Relaxed structures: R-3c AlF3(01-12) on P63/mmc BaNiO3(11-20)

2 cells of AlF3(01-12) on 1 of BaNiO3(11-20), with [01-1-1] along [0001]; the film is strained by +1.4% and −4.7% in the plane and +0.2% along its normal. The learned potential PET-MAD placed the film on the substrate, for up to three pairs of terminations. DFT then relaxed up to 6 Å on each side of the interface, with the rest of the substrate held and the rest of the film rigid, and the same atoms of each slab alone.

The interface (24 Al, 16 Ba, 72 F, 16 Ni and 48 O atoms), relaxed in r2SCAN+rVV10:
176
Lattice="4.7635 0 0 0 9.7264 0 0 0 57.6" pbc="T T F"
O 3.559 0.714 7.201
O 1.175 9.013 7.2
Ni 2.368 0.001 8.376
Ni 4.75 0.001 8.376
O 1.179 1.463 8.416
Ba 3.561 2.979 8.445
Ba 1.193 6.75 8.441
O 3.559 8.264 8.415
O 3.561 0.742 9.674
O 1.179 8.983 9.676
O 1.192 4.148 9.775
O 3.573 5.578 9.777
Ni 0.001 4.863 11.05
O 3.572 3.42 11.069
Ni 2.382 4.864 11.05
O 1.192 6.306 11.072
Ba 1.184 1.584 11.191
Ba 3.575 8.141 11.19
O 1.192 4.156 12.303
O 3.574 5.57 12.303
O 3.573 0.721 12.73
O 1.191 9.005 12.73
Ni 0 0 13.979
Ni 2.382 0 13.979
O 1.191 1.442 13.979
Ba 3.573 3.242 13.979
Ba 1.191 6.484 13.979
O 3.573 8.284 13.979
O 3.573 0.721 15.228
O 1.191 9.005 15.228
O 1.191 4.142 15.538
O 3.573 5.584 15.538
Ba 1.191 1.621 16.787
O 3.573 3.421 16.787
Ni 0 4.863 16.787
Ni 2.382 4.863 16.787
O 1.191 6.305 16.787
Ba 3.573 8.105 16.787
O 1.191 4.142 18.035
O 3.573 5.584 18.035
O 3.573 0.721 18.346
O 1.191 9.005 18.346
Ni 0 0 19.594
Ni 2.382 0 19.594
O 1.191 1.442 19.594
Ba 3.573 3.242 19.594
Ba 1.191 6.484 19.594
O 3.573 8.284 19.594
O 3.573 0.721 20.843
O 1.191 9.005 20.843
O 1.191 4.142 21.153
O 3.573 5.584 21.153
Ba 1.191 1.621 22.402
O 3.573 3.421 22.402
Ni 0 4.863 22.402
Ni 2.382 4.863 22.402
O 1.191 6.305 22.402
Ba 3.573 8.105 22.402
O 1.191 4.142 23.651
O 3.573 5.584 23.651
O 3.625 0.718 23.972
O 1.243 9.01 23.973
Ni 0.051 0.001 25.217
Ni 2.433 0.001 25.218
O 1.243 1.44 25.227
Ba 3.59 3.237 25.218
Ba 1.21 6.49 25.218
O 3.625 8.287 25.227
O 3.625 0.717 26.457
O 1.243 9.011 26.457
O 1.213 4.144 26.806
O 3.596 5.585 26.806
Ba 1.216 1.639 28.033
O 3.594 3.449 28
Ni 0.024 4.865 28.044
Ni 2.405 4.866 28.043
O 1.212 6.282 28.001
Ba 3.606 8.089 28.032
O 1.218 4.044 29.229
O 3.595 5.683 29.233
F 3.603 0.925 29.292
F 1.241 8.804 29.291
F 2.075 2.15 30.908
F 4.487 2.73 30.942
F 4.455 7.586 30.89
F 2.11 7.006 30.959
Al 3.575 1.203 31.07
Al 1.188 3.74 31.053
Al 3.573 5.996 31.055
Al 1.193 8.532 31.07
F 0.352 0.362 31.165
F 2.731 9.376 31.188
F 2.75 4.468 31.3
F 0.374 5.272 31.284
F 3.498 1.157 32.872
F 1.079 3.692 32.88
F 3.48 6.062 32.883
F 1.087 8.589 32.871
F 2.731 7.664 34.446
F 0.353 2.083 34.474
F 2.736 2.792 34.453
F 0.353 6.961 34.468
Al 3.587 1.262 34.681
Al 1.203 3.625 34.672
Al 3.585 6.126 34.673
Al 1.205 8.491 34.679
F 2.112 0.297 34.893
F 4.49 4.589 34.912
F 2.113 5.156 34.896
F 4.498 9.461 34.911
F 3.646 1.718 36.441
F 1.285 3.18 36.441
F 3.646 6.581 36.441
F 1.285 8.043 36.441
F 0.457 0.299 37.805
F 2.841 4.595 37.822
F 0.457 5.163 37.805
F 2.841 9.458 37.822
Al 3.75 1.232 38.172
Al 1.368 3.665 38.172
Al 3.75 6.096 38.172
Al 1.368 8.528 38.172
F 2.279 2.166 38.531
F 4.658 2.734 38.522
F 2.279 7.029 38.531
F 4.658 7.598 38.522
F 3.856 0.748 39.904
F 1.453 4.15 39.904
F 3.856 5.611 39.904
F 1.453 9.013 39.904
F 0.647 2.163 41.285
F 3.027 2.731 41.269
F 0.647 7.026 41.285
F 3.027 7.594 41.269
Al 3.938 1.233 41.636
Al 1.557 3.664 41.636
Al 3.938 6.097 41.636
Al 1.557 8.527 41.636
F 2.465 0.303 41.986
F 0.085 4.598 41.994
F 2.465 5.166 41.986
F 0.085 9.461 41.994
F 4.023 1.718 43.368
F 1.662 3.18 43.368
F 4.023 6.581 43.368
F 1.662 8.043 43.368
F 0.834 0.299 44.733
F 3.218 4.595 44.749
F 0.834 5.163 44.733
F 3.218 9.458 44.749
Al 4.127 1.24 45.063
Al 4.127 6.103 45.063
Al 1.75 3.673 45.15
Al 1.75 8.536 45.15
F 2.656 2.156 45.475
F 0.27 2.735 45.47
F 2.656 7.019 45.475
F 0.27 7.598 45.47
F 4.26 0.703 46.766
F 4.26 5.566 46.766
F 1.854 4.127 46.909
F 1.854 8.99 46.909
F 3.462 2.746 48.239
F 3.462 7.609 48.239
F 1.014 2.217 48.329
F 1.014 7.08 48.329
Al 4.345 1.232 48.41
Al 4.345 6.095 48.41
Al 1.993 3.701 48.78
Al 1.993 8.564 48.78
F 2.93 0.397 48.97
F 0.52 4.738 49.017
F 2.93 5.26 48.97
F 0.52 9.601 49.017
F 2.15 3.208 50.369
F 2.15 8.071 50.369

The strained slab of R-3c AlF3(01-12) alone (24 Al and 72 F atoms), relaxed in r2SCAN+rVV10:
96
Lattice="4.7635 0 0 0 9.7264 0 0 0 34.56" pbc="T T F"
F 3.14 6.551 6.847
F 3.172 1.752 6.854
F 4.76 0.189 8.188
F 2.353 4.526 8.247
F 4.757 5.045 8.192
F 2.348 9.399 8.227
Al 3.292 1.231 8.431
Al 3.289 6.085 8.437
Al 0.933 3.689 8.789
Al 0.936 8.56 8.783
F 4.266 2.711 8.916
F 4.268 7.579 8.869
F 1.812 2.175 8.957
F 1.824 7.053 8.964
F 3.422 0.806 10.29
F 3.416 5.654 10.295
F 1.028 4.224 10.429
F 1.018 9.082 10.427
F 0.243 2.189 11.723
F 2.62 2.763 11.72
F 0.25 7.048 11.728
F 2.613 7.619 11.717
Al 3.529 1.252 12.046
Al 3.531 6.112 12.046
Al 1.152 3.684 12.133
Al 1.152 8.548 12.133
F 2.06 5.196 12.449
F 2.06 0.332 12.458
F 4.435 4.615 12.463
F 4.436 9.481 12.458
F 3.648 1.721 13.826
F 1.287 3.183 13.825
F 3.648 6.584 13.826
F 1.287 8.046 13.825
F 0.458 0.303 15.19
F 2.842 4.598 15.206
F 0.458 5.166 15.19
F 2.842 9.461 15.206
Al 3.752 1.236 15.557
Al 1.369 3.668 15.557
Al 3.752 6.099 15.557
Al 1.369 8.531 15.557
F 2.28 2.169 15.915
F 4.66 2.737 15.907
F 2.28 7.032 15.915
F 4.66 7.601 15.907
F 3.857 0.751 17.289
F 1.455 4.153 17.289
F 3.857 5.614 17.289
F 1.455 9.016 17.289
F 0.649 2.166 18.67
F 3.029 2.734 18.654
F 0.649 7.029 18.67
F 3.029 7.597 18.654
Al 3.94 1.236 19.02
Al 1.559 3.667 19.02
Al 3.94 6.1 19.02
Al 1.559 8.53 19.02
F 2.467 0.306 19.371
F 0.087 4.601 19.379
F 2.467 5.169 19.371
F 0.087 9.464 19.379
F 4.025 1.721 20.753
F 1.664 3.183 20.753
F 4.025 6.584 20.753
F 1.664 8.046 20.753
F 0.835 0.303 22.118
F 3.219 4.598 22.134
F 0.835 5.166 22.118
F 3.219 9.461 22.134
Al 4.128 1.243 22.447
Al 4.128 6.106 22.447
Al 1.752 3.676 22.535
Al 1.752 8.539 22.535
F 2.658 2.159 22.86
F 0.272 2.738 22.855
F 2.658 7.022 22.86
F 0.272 7.601 22.855
F 4.262 0.706 24.15
F 4.262 5.569 24.15
F 1.856 4.13 24.294
F 1.856 8.993 24.294
F 3.464 2.749 25.624
F 3.464 7.612 25.624
F 1.016 2.22 25.714
F 1.016 7.083 25.714
Al 4.347 1.235 25.794
Al 4.347 6.098 25.794
Al 1.994 3.704 26.165
Al 1.994 8.567 26.165
F 2.932 0.4 26.355
F 0.521 4.741 26.402
F 2.932 5.263 26.355
F 0.521 9.604 26.402
F 2.152 3.211 27.754
F 2.152 8.074 27.754
